Computed properties of Mg4N2BrI (R-3m)

Mg4N2BrI was derived from Ca4N2BrI (R-3m; itself a constructed crystal) by replacing Ca by Mg.

r2SCAN: meta-GGA DFT (our DFT code), gave the structure
HSE06: hybrid DFT (VASP), relaxed for itself
PBEsol: plane-wave DFT (our DFT code), relaxed for itself
r2SCAN+SOC: meta-GGA DFT (our DFT code), relaxed for itself

Computing times, on virtual CPUs of a shared AMD EPYC server
Method | k-points | One run
r2SCAN (our DFT code) | 8×8×8 | 53 s on 1 CPU
r2SCAN (VASP) | 8×8×8 | not given
PBEsol (our DFT code) | 8×8×8 | 44 s on 1 CPU
r2SCAN+SOC (our DFT code) | 8×8×8 | 1.9 min on 2 CPUs
TM (VASP) | 8×8×8 | not given
B3LYP+SOC (our DFT code) | 5×5×5 | 94 s on 6 CPUs
HSE06 (VASP) | 5×5×5 | not given
HSE06 (our DFT code) | 5×5×5 | 34 s on 2 CPUs
One run is the wall time to compute the 8-atom cell from scratch, at fixed geometry with those k-points, plus any analysis of its bands, orbitals and charges, which differs between methods. Semilocal runs correct the energies, forces and stresses of B3LYP+SOC (our DFT code), HSE06 (VASP) and HSE06 (our DFT code) for a coarse k-mesh, and a single run's time leaves them out.

A machine-learned potential finds that this structure, once disturbed, distorts and gains at least 73 meV per atom. The formation energy's elemental references include the Br2 molecule and the I2 molecule. The HSE06 k-mesh is coarse, which can put its gap about 0.1 eV off.

Property | r2SCAN | HSE06 | PBEsol | r2SCAN+SOC
Band gap (eV) | 1.14 | 1.33 | 0.46 | 0.70
Formation energy (eV/atom) | −0.998 | −0.895 | −0.925 | −0.994
Volume per atom (Å³) | 16.39 | 16.22 | 16.20 | 16.39
Bulk modulus (GPa) | n/a | n/a | 76 | n/a
Harmonic-mean electron mass (m_e) | 0.207 | n/a | 0.168 | 0.205
Harmonic-mean hole mass (m_e) | 0.38 | n/a | 0.34 | 0.34

In r2SCAN the gap is direct; the valence edge is mainly I p; the conduction edge is mainly Mg s and N s.

At 0 K, PBEsol finds no imaginary vibration at the zone centre, though the machine-learned potential PET-MAD-S 1.6 finds it unstable, with imaginary vibration in a supercell of 32 atoms (down to 39i cm⁻¹).

{"space_group": "R-3m (No. 166, hexagonal axes)", "abc_angstrom": [3.441, 3.441, 38.343], "angles": [90, 90, 120], "sites": [["N", "6c", 0, 0, 0.247], ["Mg", "6c", 0, 0, 0.1119], ["Mg", "6c", 0, 0, 0.3939], ["Br", "3b", 0, 0, 0.5], ["I", "3a", 0, 0, 0]]}